Relaxed point defects in Ca3In2O6 (Pmc21)

Each is one defect in a periodic cell, named by the atoms that it adds and removes. Nearby atoms may have rearranged, and its site needn't be the most stable one. Unless it was free, the lattice is the bulk crystal's, which may come from another functional.

Ag in place of one In atom (AgCa36In23O72, charge -1, atomic moments summing to 0.9 μB), relaxed in r2SCAN:
132
Lattice="9.6607 0 0 0 10.9157 0 0 0 16.5935" pbc="T T T"
Ca 0.004 1.214 0.039
Ca 3.228 1.181 0.023
Ca 6.441 1.182 0.025
O 1.638 2.7 0.858
O 4.834 2.716 0.85
O 8.032 2.701 0.858
O 0.003 8.13 0.953
O 3.224 8.125 0.976
O 6.444 8.125 0.975
Ag 0.004 4.116 1.515
In 3.214 4.165 1.465
In 6.455 4.165 1.464
In 1.609 9.524 1.548
In 8.057 9.524 1.549
In 4.834 9.522 1.552
O 1.617 5.563 1.973
O 4.835 5.567 1.993
O 8.05 5.565 1.972
O 0.004 10.912 2.335
O 3.231 10.91 2.334
O 6.438 10.911 2.333
Ca 1.603 1.686 3.121
Ca 4.835 1.661 3.114
Ca 8.069 1.688 3.121
Ca 0.002 6.778 3.174
Ca 3.227 6.852 3.209
Ca 6.44 6.854 3.21
O 3.234 3.222 3.431
O 6.436 3.222 3.43
O 1.614 8.624 3.537
O 8.051 8.624 3.537
O 4.832 8.632 3.552
O 0.007 2.951 3.901
In 0.001 9.831 4.513
In 3.222 9.849 4.53
In 6.444 9.848 4.529
O 1.63 5.801 4.843
O 8.041 5.802 4.843
O 4.836 5.792 4.852
O 1.627 0.333 5.003
O 8.039 0.334 5.002
O 4.834 0.353 5.007
In 3.224 4.359 5.193
In 6.448 4.359 5.194
In 0.005 4.422 5.342
O 4.836 3.216 6.195
O 1.69 3.239 6.278
O 7.983 3.238 6.279
O 0.005 8.734 6.285
O 3.225 8.743 6.296
O 6.445 8.743 6.296
Ca 0.005 1.481 6.395
Ca 3.223 1.43 6.554
Ca 6.449 1.431 6.555
Ca 1.619 7.203 6.689
Ca 4.835 7.204 6.69
Ca 8.051 7.204 6.689
O 0.005 5.74 7.632
O 3.23 5.815 7.735
O 6.442 5.815 7.736
O 4.837 0.434 7.974
O 1.612 0.454 7.951
O 8.061 0.455 7.952
Ca 1.625 4.214 8.334
Ca 4.835 4.217 8.298
Ca 8.045 4.213 8.335
Ca 3.216 9.734 8.321
Ca 6.457 9.734 8.321
Ca 0.006 9.762 8.291
O 1.595 8.187 9.137
O 4.836 8.202 9.126
O 8.077 8.187 9.138
O 0.005 2.805 9.336
O 3.231 2.784 9.307
O 6.439 2.783 9.307
In 1.607 1.38 9.85
In 3.23 6.748 9.751
In 6.441 6.749 9.751
In 0.004 6.756 9.79
In 4.835 1.382 9.863
In 8.064 1.38 9.851
O 1.606 5.372 10.281
O 4.835 5.351 10.289
O 8.063 5.371 10.281
O 0.005 10.883 10.627
O 3.218 10.894 10.63
O 6.453 10.893 10.629
Ca 1.601 9.229 11.44
Ca 8.072 9.229 11.441
Ca 4.836 9.265 11.402
Ca 0.004 4.072 11.514
Ca 3.224 4.061 11.512
Ca 6.445 4.061 11.512
O 3.237 7.707 11.697
O 6.434 7.707 11.697
O 1.613 2.261 11.849
O 8.055 2.261 11.85
O 0.007 7.652 11.794
O 4.834 2.264 11.859
In 0.004 1.073 12.847
In 3.22 1.066 12.842
In 6.448 1.066 12.843
O 1.679 5.095 13.085
O 4.834 5.122 13.139
O 7.99 5.095 13.085
O 1.61 10.565 13.311
O 4.835 10.56 13.304
O 8.059 10.566 13.311
In 3.227 6.559 13.456
In 6.442 6.559 13.456
In 0.004 6.471 13.6
O 1.67 7.734 14.466
O 4.835 7.695 14.478
O 8.001 7.734 14.464
O 0.004 2.197 14.601
O 3.218 2.182 14.597
O 6.45 2.181 14.597
Ca 0.004 9.468 14.86
Ca 3.225 9.482 14.854
Ca 6.445 9.482 14.854
Ca 1.609 3.749 14.984
Ca 4.835 3.718 14.983
Ca 8.06 3.748 14.984
O 0.003 5.394 15.534
O 3.226 5.098 16.035
O 6.443 5.099 16.033
O 1.613 10.486 16.261
O 4.834 10.477 16.262
O 8.056 10.486 16.261
Ca 1.601 6.682 16.569
Ca 4.834 6.689 16.586
Ca 8.068 6.683 16.568

Ag in place of one In atom (AgCa36In23O72, charge +1, atomic moments summing to 0.9 μB), relaxed in r2SCAN:
132
Lattice="9.6607 0 0 0 10.9157 0 0 0 16.5935" pbc="T T T"
Ca 0.008 1.196 0.005
Ca 3.222 1.196 0.007
Ca 6.446 1.189 0.018
Ca 1.616 6.704 0.002
Ca 4.834 6.703 0
Ca 8.056 6.702 0
O 1.615 2.734 0.831
O 4.834 2.736 0.823
O 8.057 2.737 0.822
O 0.007 8.148 0.969
O 3.223 8.148 0.971
O 6.446 8.147 0.969
In 6.445 4.181 1.449
In 0.005 4.178 1.458
In 3.226 4.179 1.458
In 1.614 9.548 1.555
In 4.834 9.543 1.552
In 8.058 9.543 1.552
O 1.615 5.574 1.985
O 4.837 5.573 1.984
O 8.055 5.572 1.984
O 0.01 0.025 2.341
O 3.221 0.026 2.338
O 6.446 0.022 2.327
Ca 1.617 1.671 3.133
Ca 4.835 1.675 3.105
Ca 8.056 1.674 3.104
Ca 0.006 6.867 3.194
Ca 3.224 6.867 3.195
Ca 6.446 6.865 3.2
O 0.007 3.224 3.419
O 3.226 3.226 3.418
O 6.447 3.226 3.41
O 4.832 8.654 3.547
O 8.059 8.654 3.547
O 1.615 8.663 3.555
In 0.002 9.859 4.545
In 3.229 9.861 4.543
In 6.445 9.861 4.527
O 1.615 5.807 4.839
O 4.836 5.8 4.838
O 8.057 5.8 4.839
O 4.837 0.371 5.006
O 8.056 0.371 5.006
O 1.617 0.367 5.075
In 0.008 4.378 5.168
In 3.224 4.38 5.167
In 6.447 4.373 5.161
O 1.617 3.224 6.177
O 4.839 3.225 6.178
O 8.059 3.224 6.18
O 6.448 8.742 6.282
O 0.011 8.766 6.317
O 3.224 8.76 6.31
Ca 6.448 1.428 6.537
Ca 3.252 1.459 6.545
Ca 9.645 1.452 6.541
Ca 1.616 7.207 6.687
Ca 4.834 7.207 6.675
Ca 8.062 7.208 6.677
O 0.007 5.793 7.72
O 3.228 5.796 7.718
O 6.452 5.803 7.722
O 4.833 0.431 7.959
O 8.062 0.433 7.961
O 1.617 0.513 8.058
Ca 1.62 4.207 8.284
Ca 4.852 4.233 8.271
Ca 8.049 4.228 8.273
Ca 3.235 9.722 8.334
Ca 6.447 9.715 8.307
Ca 9.657 9.723 8.346
O 1.617 8.19 9.144
O 4.835 8.184 9.148
O 8.057 8.181 9.149
O 3.224 2.751 9.249
O 0.042 2.723 9.271
O 6.453 2.775 9.261
In 4.853 1.37 9.84
In 8.042 1.359 9.849
In 0.01 6.726 9.752
In 3.223 6.727 9.75
In 6.447 6.724 9.755
Ag 1.615 1.362 9.874
O 1.616 5.322 10.28
O 4.832 5.322 10.277
O 8.064 5.317 10.278
O 3.192 0.001 10.597
O 6.438 10.872 10.626
O 9.659 10.885 10.625
Ca 1.611 9.217 11.418
Ca 4.845 9.193 11.42
Ca 8.038 9.19 11.427
Ca 3.235 4.061 11.503
Ca 6.448 4.05 11.507
Ca 9.659 4.057 11.512
O 1.615 2.209 11.729
O 0.005 7.665 11.719
O 3.221 7.669 11.717
O 6.439 7.65 11.727
O 4.825 2.247 11.821
O 8.06 2.247 11.825
In 3.237 1.033 12.83
In 6.44 1.042 12.825
In 9.645 1.024 12.826
O 1.614 5.084 13.126
O 4.833 5.101 13.133
O 8.056 5.101 13.134
O 4.826 10.534 13.283
O 8.049 10.533 13.292
O 1.614 10.553 13.288
In 0.003 6.526 13.489
In 3.226 6.527 13.485
In 6.444 6.52 13.508
O 0.022 2.183 14.541
O 3.207 2.185 14.546
O 1.615 7.677 14.471
O 4.834 7.685 14.478
O 8.057 7.685 14.478
O 6.444 2.164 14.571
Ca 0.005 9.463 14.865
Ca 3.224 9.464 14.861
Ca 6.446 9.468 14.864
Ca 1.615 3.73 15.006
Ca 4.834 3.71 14.985
Ca 8.056 3.709 14.985
O 0.003 5.124 16.004
O 3.227 5.123 16.006
O 6.445 5.125 15.992
O 1.616 10.485 16.25
O 4.831 10.486 16.25
O 8.061 10.486 16.252

Ag in place of one In atom (AgCa36In23O72, charge +2), loosely relaxed in r2SCAN:
132
Lattice="9.6607 0 0 0 10.9157 0 0 0 16.5935" pbc="T T T"
Ca 0.008 1.209 0.02
Ca 3.221 1.208 0.021
Ca 6.446 1.204 0.017
Ca 1.616 6.725 0.014
Ca 4.833 6.726 0.013
Ca 8.059 6.725 0.012
O 1.615 2.755 0.831
O 4.837 2.76 0.814
O 8.053 2.76 0.814
O 0.006 8.165 0.975
O 3.223 8.166 0.974
O 6.446 8.17 0.961
In 6.445 4.194 1.449
In 0.005 4.191 1.459
In 3.227 4.192 1.46
In 1.614 9.559 1.561
In 4.834 9.556 1.556
In 8.056 9.556 1.556
O 1.615 5.582 1.988
O 4.84 5.581 1.984
O 8.051 5.58 1.983
O 0.009 0.035 2.349
O 3.22 0.035 2.347
O 6.445 0.032 2.329
Ca 1.616 1.677 3.138
Ca 4.835 1.676 3.108
Ca 8.052 1.676 3.107
Ca 0.005 6.875 3.194
Ca 3.223 6.875 3.197
Ca 6.446 6.872 3.202
O 0.003 3.227 3.416
O 3.227 3.229 3.417
O 6.444 3.229 3.408
O 1.613 8.668 3.562
O 4.833 8.658 3.553
O 8.055 8.658 3.555
In 0 9.861 4.542
In 3.229 9.861 4.542
In 6.443 9.862 4.533
O 1.612 5.807 4.845
O 4.834 5.801 4.846
O 8.052 5.799 4.846
O 4.834 0.372 5.019
O 8.053 0.371 5.019
O 1.616 0.365 5.089
In 0.005 4.378 5.159
In 3.222 4.38 5.162
In 6.442 4.371 5.155
O 1.614 3.226 6.184
O 4.832 3.225 6.192
O 8.057 3.225 6.191
O 6.445 8.745 6.298
O 0.005 8.757 6.315
O 3.223 8.755 6.313
Ca 6.444 1.429 6.541
Ca 9.642 1.449 6.522
Ca 3.249 1.454 6.53
Ca 1.615 7.204 6.681
Ca 4.834 7.206 6.672
Ca 8.054 7.204 6.673
O 0 5.797 7.737
O 3.228 5.797 7.736
O 6.443 5.799 7.746
O 4.827 0.434 7.982
O 8.067 0.438 7.983
O 1.615 0.503 8.062
Ca 1.615 4.232 8.272
Ca 4.846 4.239 8.269
Ca 8.038 4.241 8.266
Ca 3.234 9.705 8.324
Ca 6.447 9.709 8.32
Ca 9.657 9.707 8.327
O 1.616 8.193 9.165
O 4.833 8.187 9.18
O 8.058 8.187 9.183
O 3.1 2.645 9.29
O 0.128 2.657 9.305
O 6.445 2.774 9.254
In 0.011 6.722 9.768
In 3.22 6.722 9.769
In 6.444 6.712 9.776
Ag 1.613 1.355 9.892
In 4.868 1.363 9.853
In 8.023 1.364 9.856
O 1.615 5.311 10.285
O 4.82 5.298 10.28
O 8.069 5.298 10.281
O 0.13 0.077 10.572
O 3.101 0.07 10.564
O 6.445 10.86 10.636
Ca 6.444 4.061 11.54
Ca 4.861 9.143 11.461
Ca 8.028 9.14 11.463
Ca 1.615 9.185 11.459
Ca -0.001 4.085 11.561
Ca 3.23 4.087 11.564
O 0.008 7.655 11.736
O 3.222 7.656 11.737
O 1.617 2.224 11.75
O 4.819 2.241 11.811
O 8.068 2.243 11.814
O 6.444 7.614 11.756
In 6.446 1.041 12.832
In 3.237 1.052 12.864
In 9.653 1.051 12.861
O 1.618 5.092 13.141
O 4.828 5.099 13.143
O 8.066 5.1 13.144
O 4.818 10.544 13.266
O 8.074 10.544 13.266
O 1.616 10.571 13.285
In 0.007 6.53 13.531
In 3.23 6.531 13.531
In 6.446 6.497 13.572
O 1.617 7.698 14.479
O 4.836 7.703 14.485
O 8.058 7.703 14.483
O 0.025 2.207 14.559
O 3.207 2.208 14.561
O 6.445 2.177 14.561
Ca 0.006 9.474 14.882
Ca 3.223 9.474 14.884
Ca 6.446 9.47 14.889
Ca 4.836 3.723 15.006
Ca 8.056 3.722 15.005
Ca 1.616 3.75 15.033
O 0.003 5.156 15.994
O 3.229 5.156 15.995
O 6.446 5.17 15.954
O 1.615 10.502 16.256
O 4.831 10.503 16.251
O 8.061 10.503 16.251

Pd in place of one In atom (Ca36In23O72Pd, charge -1), loosely relaxed in r2SCAN:
132
Lattice="9.6607 0 0 0 10.9157 0 0 0 16.5935" pbc="T T T"
Ca 0 1.215 0.026
Ca 3.214 1.186 0.038
Ca 6.446 1.186 0.04
O 1.562 2.746 0.871
O 4.829 2.714 0.851
O 8.096 2.746 0.872
O 0 8.125 0.947
O 3.217 8.103 0.984
O 6.444 8.104 0.982
Pd 0 4.082 1.419
In 3.206 4.16 1.458
In 6.451 4.159 1.459
In 1.608 9.519 1.544
In 8.053 9.519 1.547
In 4.83 9.517 1.55
O 1.502 5.447 1.911
O 8.152 5.45 1.913
O 4.829 5.566 1.99
O 0.001 10.902 2.331
O 3.225 10.912 2.326
O 6.435 10.912 2.326
Ca 1.574 1.708 3.126
Ca 4.83 1.656 3.124
Ca 8.089 1.709 3.127
Ca 0.001 6.728 3.157
Ca 3.226 6.848 3.206
Ca 6.445 6.843 3.201
O 3.227 3.225 3.422
O 6.435 3.224 3.422
O 1.612 8.604 3.524
O 4.831 8.615 3.544
O 8.048 8.603 3.526
O 0.003 2.76 4.197
In -0.001 9.819 4.501
In 3.22 9.84 4.522
In 6.442 9.84 4.523
O 1.627 5.797 4.813
O 4.831 5.796 4.845
O 8.037 5.793 4.815
O 1.637 0.31 4.991
O 4.83 0.34 5.003
O 8.025 0.312 4.991
In 3.222 4.356 5.195
In 6.439 4.354 5.194
In 0.004 4.432 5.395
O 4.83 3.213 6.187
Ca 0.002 1.515 6.312
O 1.738 3.255 6.32
O 7.927 3.257 6.318
O 0.002 8.721 6.27
O 3.224 8.735 6.289
O 6.44 8.736 6.291
Ca 3.218 1.428 6.556
Ca 6.445 1.428 6.553
Ca 1.618 7.199 6.675
Ca 4.832 7.202 6.69
Ca 8.045 7.2 6.675
O 0.001 5.711 7.578
O 3.228 5.824 7.739
O 6.438 5.821 7.735
O 8.049 0.46 7.95
O 4.834 0.44 7.978
O 1.617 0.46 7.952
Ca 1.627 4.215 8.348
Ca 4.831 4.217 8.291
Ca 8.037 4.213 8.349
Ca 3.212 9.737 8.312
Ca 6.453 9.737 8.314
Ca 0.003 9.781 8.259
O 1.588 8.191 9.122
O 4.832 8.212 9.122
O 8.078 8.191 9.122
O 3.233 2.794 9.325
O 6.43 2.793 9.325
O 0.002 2.819 9.358
In 3.228 6.76 9.747
In 6.436 6.759 9.744
In 1.604 1.386 9.846
In 8.06 1.386 9.844
In 0.002 6.776 9.784
In 4.831 1.385 9.869
O 1.596 5.392 10.276
O 4.832 5.359 10.284
O 8.068 5.393 10.275
O 0.001 10.891 10.621
O 3.214 10.9 10.632
O 6.45 10.9 10.63
Ca 1.597 9.247 11.427
Ca 8.066 9.247 11.429
Ca 4.832 9.279 11.398
Ca 0 4.075 11.509
Ca 3.222 4.07 11.507
Ca 6.442 4.069 11.505
O 3.232 7.723 11.688
O 6.431 7.722 11.686
O 8.049 2.265 11.85
O 0.002 7.675 11.785
O 1.613 2.267 11.851
O 4.831 2.274 11.872
In 0.001 1.08 12.84
In 3.217 1.078 12.847
In 6.446 1.077 12.848
O 1.685 5.106 13.064
O 4.829 5.135 13.138
O 7.972 5.104 13.064
O 1.607 10.573 13.307
O 4.832 10.57 13.305
O 8.057 10.573 13.307
In 3.222 6.575 13.443
In 6.438 6.574 13.444
In 9.657 6.492 13.57
O 4.831 7.706 14.473
O 1.675 7.751 14.455
O 7.985 7.752 14.456
O 0.001 2.204 14.592
O 3.206 2.183 14.611
O 6.454 2.182 14.612
Ca -0.001 9.47 14.849
Ca 3.221 9.494 14.844
Ca 6.439 9.494 14.847
Ca 4.83 3.717 14.973
Ca 1.593 3.767 14.976
Ca 8.067 3.765 14.975
O -0.001 5.443 15.443
O 3.224 5.093 16.038
O 6.437 5.092 16.039
O 1.611 10.488 16.26
O 4.83 10.487 16.268
O 8.051 10.489 16.262
Ca 1.584 6.671 16.551
Ca 4.83 6.687 16.575
Ca 8.077 6.67 16.551

Pd in place of one In atom (Ca36In23O72Pd, charge +1), loosely relaxed in r2SCAN:
132
Lattice="9.6607 0 0 0 10.9157 0 0 0 16.5935" pbc="T T T"
Ca 0.003 1.208 0.01
Ca 3.218 1.207 0.012
Ca 6.441 1.203 0.019
Ca 1.61 6.719 0.006
Ca 4.828 6.719 0.004
Ca 8.053 6.719 0.005
O 1.61 2.749 0.831
O 4.831 2.753 0.822
O 8.049 2.752 0.822
O 0.002 8.159 0.974
O 3.218 8.16 0.971
O 6.44 8.166 0.96
In -0.001 4.189 1.461
In 3.221 4.189 1.46
In 6.44 4.192 1.451
In 1.61 9.557 1.556
In 4.828 9.555 1.552
In 8.053 9.554 1.551
O 1.61 5.584 1.989
O 4.834 5.584 1.985
O 8.047 5.583 1.987
O 0.003 0.037 2.337
O 3.217 0.037 2.337
O 6.441 0.034 2.323
Ca 1.611 1.678 3.137
Ca 4.831 1.679 3.112
Ca 8.05 1.679 3.112
Ca 0.001 6.875 3.2
Ca 3.218 6.874 3.201
Ca 6.441 6.87 3.21
O 0 3.232 3.419
O 3.222 3.233 3.418
O 6.441 3.232 3.414
O 4.828 8.66 3.548
O 8.05 8.66 3.547
O 1.61 8.669 3.556
In 3.224 9.863 4.548
In 6.44 9.862 4.534
In 9.657 9.862 4.547
O 1.611 5.809 4.844
O 4.831 5.801 4.846
O 8.05 5.8 4.846
O 4.832 0.371 5.014
O 8.049 0.37 5.014
O 1.609 0.366 5.064
In 0.004 4.378 5.173
In 3.218 4.377 5.172
In 6.44 4.371 5.17
O 1.612 3.226 6.182
O 4.828 3.224 6.191
O 8.055 3.224 6.191
O 6.439 8.73 6.286
O 0.003 8.752 6.311
O 3.217 8.75 6.311
Ca 6.441 1.428 6.545
Ca 3.225 1.447 6.566
Ca 9.655 1.448 6.566
Ca 1.61 7.198 6.694
Ca 4.825 7.199 6.685
Ca 8.054 7.201 6.685
O 3.22 5.783 7.731
O 6.44 5.785 7.737
O 9.659 5.784 7.729
O 4.831 0.424 7.968
O 8.05 0.425 7.968
O 1.611 0.495 8.055
Ca 1.607 4.19 8.297
Ca 4.831 4.218 8.285
Ca 8.047 4.221 8.282
Ca 0.005 9.728 8.329
Ca 3.214 9.729 8.33
Ca 6.441 9.709 8.309
O 1.609 8.182 9.146
O 4.827 8.183 9.161
O 8.054 8.182 9.161
O 0.114 2.647 9.279
O 3.107 2.647 9.274
O 6.442 2.768 9.253
In 4.838 1.363 9.847
In 8.044 1.364 9.846
In 0.005 6.723 9.76
In 3.214 6.724 9.76
In 6.438 6.716 9.765
Pd 1.61 1.355 9.882
O 1.609 5.318 10.287
O 4.816 5.307 10.284
O 8.061 5.308 10.284
O 0.115 0.073 10.572
O 3.107 0.068 10.567
O 6.44 10.868 10.625
Ca 1.61 9.23 11.418
Ca 4.846 9.183 11.432
Ca 8.033 9.183 11.43
Ca 0.004 4.057 11.54
Ca 3.214 4.053 11.534
Ca 6.44 4.054 11.524
O 1.61 2.224 11.745
O 6.44 7.648 11.736
O 0.004 7.679 11.721
O 3.214 7.678 11.722
O 4.826 2.253 11.817
O 8.053 2.255 11.817
In 6.44 1.049 12.826
In -0.001 1.056 12.829
In 3.219 1.058 12.832
O 1.609 5.1 13.134
O 4.824 5.112 13.138
O 8.057 5.113 13.139
O 4.814 10.548 13.268
O 8.064 10.547 13.267
O 1.61 10.556 13.291
In 0.002 6.541 13.499
In 3.219 6.54 13.501
In 6.44 6.521 13.534
O 1.611 7.694 14.477
O 4.829 7.704 14.478
O 8.054 7.703 14.478
O 0.014 2.2 14.552
O 3.206 2.199 14.556
O 6.44 2.176 14.568
Ca 0.004 9.485 14.86
Ca 3.217 9.482 14.863
Ca 6.442 9.48 14.87
Ca 1.61 3.742 15.014
Ca 4.83 3.722 14.993
Ca 8.051 3.722 14.993
O 3.222 5.141 16.006
O 9.659 5.14 16.008
O 6.441 5.152 15.977
O 4.828 10.499 16.248
O 8.055 10.5 16.248
O 1.61 10.499 16.253

Pd in place of one In atom (Ca36In23O72Pd, charge +3), loosely relaxed in r2SCAN:
132
Lattice="9.6607 0 0 0 10.9157 0 0 0 16.5935" pbc="T T T"
Ca 3.254 1.197 0.01
Ca 6.48 1.199 0.028
O 1.573 2.739 0.931
O 4.866 2.716 0.888
O 8.163 2.737 0.965
O 0.026 8.132 0.967
O 3.26 8.122 0.984
O 6.459 8.121 1.005
In 0.04 4.269 1.196
In 3.258 4.169 1.453
In 6.473 4.167 1.479
In 1.631 9.515 1.545
In 4.868 9.555 1.539
In 8.086 9.523 1.557
O 1.603 5.53 2
O 8.137 5.522 2.005
O 4.865 5.572 1.99
O 3.261 0.009 2.335
O 0.037 0.022 2.368
O 6.5 0.042 2.355
Ca 1.716 1.566 3.062
Ca 8.09 1.61 3.132
Ca 4.888 1.686 3.137
Ca 3.281 6.929 3.079
Ca 6.452 6.899 3.141
Ca 0.029 6.775 3.264
O 3.235 3.226 3.424
O 6.551 3.228 3.465
O 1.636 8.601 3.546
O 4.859 8.658 3.529
O 8.073 8.621 3.557
In 0.027 9.824 4.519
In 3.248 9.829 4.526
In 6.458 9.853 4.54
O 0.531 2.965 4.563
O 4.857 5.847 4.799
O 8.118 5.773 4.932
O 1.645 0.33 4.99
O 4.845 0.361 5.014
O 8.05 0.358 5.012
O 1.476 5.695 4.958
In 3.264 4.457 5.094
In 6.405 4.392 5.2
Pd 9.557 4.585 5.653
O 1.327 3.099 5.793
O 4.729 3.236 6.142
O 8.019 3.327 6.234
O 3.203 8.76 6.303
O 6.403 8.765 6.301
O 9.638 8.766 6.304
Ca 3.24 1.331 6.517
Ca 9.553 1.336 6.514
Ca 6.388 1.424 6.574
Ca 4.804 7.222 6.688
Ca 1.595 7.256 6.692
Ca 7.996 7.277 6.719
O 9.589 5.625 7.363
O 3.149 5.731 7.617
O 6.406 5.792 7.687
O 1.573 0.471 7.926
O 4.794 0.434 7.956
O 7.997 0.438 7.958
Ca 1.572 4.196 8.321
Ca 4.787 4.209 8.273
Ca 3.176 9.734 8.34
Ca 6.4 9.733 8.339
Ca 9.631 9.75 8.337
Ca 7.973 4.203 8.356
O 1.54 8.128 9.092
O 8.055 8.149 9.107
O 4.784 8.166 9.09
O 3.168 2.787 9.229
O 6.394 2.775 9.257
O 9.626 2.791 9.253
In 3.189 6.742 9.722
In 6.392 6.747 9.732
In 1.573 1.378 9.843
In 4.792 1.383 9.851
In 8.016 1.378 9.854
In 9.617 6.84 9.951
O 4.778 5.348 10.25
O 1.518 5.374 10.19
O 8.058 5.398 10.252
O 3.187 10.899 10.602
O 6.409 10.902 10.618
O 9.633 10.894 10.606
Ca 1.597 9.289 11.449
Ca 4.804 9.257 11.407
Ca 8.018 9.291 11.441
Ca 3.196 4.062 11.49
Ca 6.399 4.069 11.501
Ca 9.63 4.051 11.5
O 3.186 7.699 11.661
O 6.422 7.707 11.666
O 1.586 2.28 11.834
O 4.798 2.285 11.83
O 8.022 2.284 11.839
O 9.642 7.766 11.831
In 3.202 1.077 12.836
In 6.412 1.076 12.835
In 9.64 1.081 12.844
O 1.627 5.14 13.069
O 4.84 5.135 13.128
O 8.046 5.14 13.089
O 1.594 10.584 13.32
O 4.81 10.568 13.293
O 8.036 10.584 13.317
In 3.233 6.579 13.426
In 6.451 6.584 13.428
In 0.009 6.528 13.548
O 1.644 7.697 14.479
O 4.842 7.702 14.458
O 8.039 7.698 14.486
O 0.006 2.214 14.593
O 3.232 2.187 14.594
O 6.445 2.179 14.599
Ca 0.014 9.481 14.837
Ca 3.242 9.499 14.845
Ca 6.456 9.505 14.841
Ca 1.643 3.733 14.888
Ca 8.037 3.733 14.896
Ca 4.846 3.725 14.98
O 0.02 5.198 15.862
O 3.222 5.084 16.049
O 6.484 5.076 16.066
O 1.641 10.484 16.273
O 4.865 10.501 16.263
O 8.075 10.479 16.275
Ca 0.028 1.175 16.585
Ca 1.654 6.731 16.573
Ca 4.859 6.679 16.553
Ca 8.051 6.731 16.584

Pd in place of one In atom (Ca36In23O72Pd, charge -3), loosely relaxed in r2SCAN:
132
Lattice="9.6607 0 0 0 10.9157 0 0 0 16.5935" pbc="T T T"
Ca 3.241 1.216 0.001
Ca 6.445 1.215 0.011
Ca 1.611 6.762 0.01
Ca 8.051 6.767 0.006
O 0.005 8.323 0.646
O 1.63 2.78 0.673
O 4.853 2.79 0.731
O 8.036 2.794 0.666
O 3.23 8.195 0.894
O 6.442 8.203 0.896
In 0.001 4.208 1.204
In 3.237 4.201 1.397
In 6.453 4.192 1.43
In 1.604 9.569 1.525
In 4.839 9.574 1.538
In 8.07 9.57 1.533
O 1.617 5.55 1.916
O 4.848 5.587 1.921
O 8.047 5.571 1.91
O 0.004 0.078 2.255
O 3.243 0.073 2.254
O 6.455 0.076 2.266
Ca 4.86 1.642 3.105
Ca 1.599 1.689 3.066
O 9.563 3.348 3.079
Ca 8.102 1.699 3.187
Ca 3.197 6.877 3.19
Ca 6.478 6.86 3.223
O 3.294 3.193 3.268
O 6.45 3.203 3.347
O 1.653 8.71 3.481
O 4.84 8.662 3.523
O 8.025 8.713 3.498
Ca 0 5.837 3.707
In 0.019 9.769 4.521
In 3.219 9.822 4.545
In 6.466 9.826 4.553
O 4.86 5.725 4.811
O 7.743 5.948 4.873
O 1.982 6.012 4.87
O 1.628 0.307 4.974
O 4.843 0.315 4.982
O 8.068 0.307 5.019
Pd 0.673 3.437 4.968
In 3.225 4.304 5.104
In 6.493 4.298 5.171
O 4.794 3.167 6.157
O 7.76 3.075 6.348
O 6.414 8.746 6.334
O 9.653 8.716 6.314
O 3.234 8.767 6.344
Ca 3.202 1.348 6.554
Ca 6.377 1.368 6.573
Ca 9.588 1.479 6.613
O 1.868 3.091 6.59
Ca 4.814 7.14 6.613
Ca 1.619 7.182 6.713
Ca 8.027 7.174 6.704
O 6.402 5.846 7.806
O 3.227 5.876 7.841
O 9.643 5.919 7.868
O 1.582 0.378 8.015
O 4.797 0.41 8.029
O 8.014 0.388 8.02
Ca 8.046 4.244 8.239
Ca 4.796 4.205 8.263
Ca 9.638 9.7 8.336
Ca 1.573 4.299 8.351
Ca 3.201 9.701 8.376
Ca 6.408 9.699 8.363
O 1.597 8.228 9.247
O 4.817 8.22 9.247
O 8.019 8.226 9.238
O 6.411 2.789 9.342
O 9.63 2.783 9.304
O 3.211 2.804 9.392
In 6.419 6.734 9.798
In 3.215 6.751 9.823
In 9.636 6.759 9.835
In 1.593 1.392 9.852
In 4.808 1.386 9.887
In 8.026 1.385 9.866
O 4.814 5.325 10.313
O 8.027 5.329 10.316
O 1.598 5.363 10.376
O 3.201 10.899 10.686
O 6.419 10.899 10.683
O 9.641 10.904 10.68
Ca 3.211 4.05 11.514
Ca 6.425 4.052 11.488
Ca 9.641 4.053 11.512
Ca 1.591 9.232 11.458
Ca 4.821 9.223 11.46
Ca 8.031 9.226 11.457
O 3.208 7.691 11.788
O 6.426 7.67 11.777
O 9.643 7.686 11.797
O 1.585 2.261 11.862
O 4.82 2.261 11.879
O 8.035 2.263 11.863
In 3.203 1.043 12.824
In 6.426 1.046 12.832
In 9.644 1.032 12.831
O 1.61 5.113 13.143
O 4.823 5.112 13.141
O 8.048 5.111 13.123
O 4.817 10.549 13.328
O 8.031 10.55 13.327
O 1.6 10.551 13.332
In 3.217 6.523 13.539
In 6.438 6.516 13.544
In 9.659 6.514 13.557
O 1.623 7.704 14.489
O 4.828 7.713 14.484
O 8.039 7.705 14.482
O 3.23 2.192 14.554
O 6.427 2.187 14.562
O 9.656 2.199 14.552
Ca 1.625 3.707 14.94
Ca 8.03 3.711 14.938
Ca 0.002 9.443 14.943
Ca 3.22 9.486 14.866
Ca 6.445 9.485 14.866
Ca 4.834 3.723 14.978
O 0.001 5.218 15.846
O 3.22 5.184 15.926
O 6.446 5.201 15.9
O 4.839 10.511 16.23
O 8.032 10.542 16.23
O 1.641 10.55 16.231
Ca 9.659 1.209 16.586
Ca 4.839 6.741 16.579
